Relaxed structures: Zn0.1875Cd0.8125Se/Cd0.5Mg0.5Se on Zn0.125Cd0.875Se(001)

Each layer is strained to the substrate's lattice, and an alloy is one quasirandom cell.

Bulk Cd0.5Mg0.5Se, strained in its (001) plane (8 Cd, 8 Mg and 16 Se atoms), relaxed in r2SCAN+rVV10:
32
Lattice="8.5659 0 0 0 8.5659 0 0 0 11.9347" pbc="T T T"
Mg 4.285 -0.001 0.711
Mg 4.287 4.285 0.715
Mg 8.561 4.287 0.736
Cd 8.539 8.547 0.703
Se 2.148 4.288 2.132
Se 2.182 0.009 2.173
Se 6.421 4.34 2.167
Se 6.362 8.513 2.225
Cd 2.164 2.161 3.71
Cd 6.424 2.16 3.683
Cd 2.163 6.422 3.714
Mg 6.403 6.406 3.695
Se 0.004 2.152 5.232
Se 4.342 6.363 5.222
Se 8.512 6.435 5.162
Se 4.299 2.182 5.272
Mg 4.285 4.285 6.733
Cd 4.315 8.541 6.735
Cd 8.546 4.318 6.754
Cd 8.56 8.553 6.75
Se 2.193 4.339 8.213
Se 6.356 4.297 8.258
Se 2.156 8.504 8.272
Se 6.432 8.557 8.332
Cd 2.152 2.155 9.722
Mg 6.399 2.169 9.693
Mg 2.168 6.398 9.746
Mg 6.399 6.4 9.742
Se 0.002 6.355 11.136
Se 4.339 2.145 11.232
Se 8.502 2.198 11.179
Se 4.284 6.423 11.207

A superlattice of the two layers (32 Cd, 12 Mg, 48 Se and 4 Zn atoms), relaxed in r2SCAN:
96
Lattice="8.5659 0 0 0 8.5659 0 0 0 35.8481" pbc="T T T"
Cd 8.56 4.294 0.667
Zn 8.557 8.553 0.708
Cd 4.285 4.297 0.761
Cd 4.284 8.555 0.754
Se 2.001 8.557 2.134
Se 6.56 8.564 2.15
Se 2.105 4.289 2.242
Se 6.458 4.286 2.256
Cd 2.052 2.111 3.735
Cd 6.512 2.113 3.749
Cd 2.052 6.453 3.751
Cd 6.512 6.454 3.755
Se 4.278 2.133 5.164
Se 4.281 6.433 5.172
Se 0.004 2.141 5.418
Se 0.001 6.426 5.426
Zn 0.002 0.003 6.711
Cd 4.282 0.003 6.707
Zn 0.001 4.281 6.724
Cd 4.282 4.28 6.705
Se 2.027 0.001 8.098
Se 6.54 0.001 8.096
Se 2.023 4.283 8.129
Se 6.543 4.283 8.127
Cd 2.068 2.124 9.665
Cd 6.498 2.124 9.665
Cd 2.068 6.443 9.665
Cd 6.498 6.442 9.665
Se 4.283 2.135 11.108
Se 4.283 6.431 11.11
Se 0.001 2.028 11.316
Se 0.001 6.539 11.317
Cd 4.28 4.282 12.643
Zn 0.002 0.001 12.725
Cd 4.282 0.001 12.673
Cd 0.002 4.283 12.714
Se 2.044 0.005 14.123
Se 6.523 0.002 14.115
Se 2.166 4.277 14.218
Se 6.399 4.281 14.21
Cd 2.137 2.112 15.731
Cd 6.429 2.113 15.713
Cd 2.141 6.453 15.712
Cd 6.428 6.453 15.708
Se 4.291 2.123 17.283
Se 8.557 2.187 17.279
Se -0.001 6.371 17.26
Se 4.286 6.449 17.27
Mg 4.295 4.29 18.675
Mg 8.556 4.285 18.744
Mg 4.292 8.564 18.711
Cd 8.548 8.555 18.754
Se 2.161 4.285 20.107
Se 6.407 4.342 20.148
Se 2.207 0.002 20.189
Se 6.35 8.517 20.233
Cd 2.169 2.168 21.7
Cd 6.405 2.17 21.677
Cd 2.171 6.403 21.705
Mg 6.404 6.405 21.68
Se 8.509 6.424 23.14
Se 8.563 2.149 23.207
Se 4.351 6.36 23.211
Se 4.291 2.195 23.274
Mg 4.295 4.297 24.723
Cd 8.545 4.309 24.734
Cd 4.307 8.542 24.718
Cd 8.552 8.548 24.723
Se 2.197 4.347 26.184
Se 6.359 4.287 26.239
Se 2.147 8.51 26.251
Se 6.427 8.56 26.309
Cd 2.165 2.167 27.697
Mg 6.407 2.164 27.676
Mg 2.162 6.403 27.708
Mg 6.404 6.4 27.694
Se 8.506 2.211 29.139
Se 8.562 6.343 29.078
Se 4.351 2.161 29.213
Se 4.287 6.407 29.156
Mg 4.303 4.3 30.645
Mg 8.551 4.297 30.625
Cd 8.537 8.541 30.562
Mg 4.299 8.552 30.574
Se 2.13 4.289 32.025
Se 2.185 8.563 32.005
Se 6.442 4.35 32.09
Se 6.367 8.499 32.077
Cd 2.122 2.129 33.565
Cd 6.445 2.13 33.555
Cd 2.124 6.441 33.584
Mg 6.442 6.438 33.591
Se 4.332 6.422 35.041
Se 8.564 2.017 35.138
Se 4.284 2.147 35.08
Se 8.518 6.548 35.1
